Relaxed structures: Au2Al with Ag on 2 of 16 Au sites

The cell and atoms relaxed within their starting symmetry. The learned potential PET-MAD chose the sites of any additives.

The crystal (Ag2Al8Au14), relaxed in r2SCAN:
{"group": "Cc", "cell": {"a": 6.47, "b": 13.595, "c": 9.558, "beta": 109.74}, "sites": [["Ag", "4a", 0.2945, 0.0498, 0.5703], ["Al", "4a", 0.1058, 0.191, 0.7238], ["Al", "4a", 0.1173, 0.3041, 0.2256], ["Al", "4a", 0.1298, 0.0592, 0.269], ["Al", "4a", 0.146, 0.4396, 0.786], ["Au", "4a", 0.2836, 0.4486, 0.0818], ["Au", "4a", 0.2981, 0.3301, 0.6136], ["Au", "4a", 0.315, 0.1641, 0.115], ["Au", "4a", 0.4364, 0.0818, 0.8755], ["Au", "4a", 0.4458, 0.4197, 0.3907], ["Au", "4a", 0.4616, 0.2009, 0.4246], ["Au", "4a", 0.4661, 0.3038, 0.9241]]}
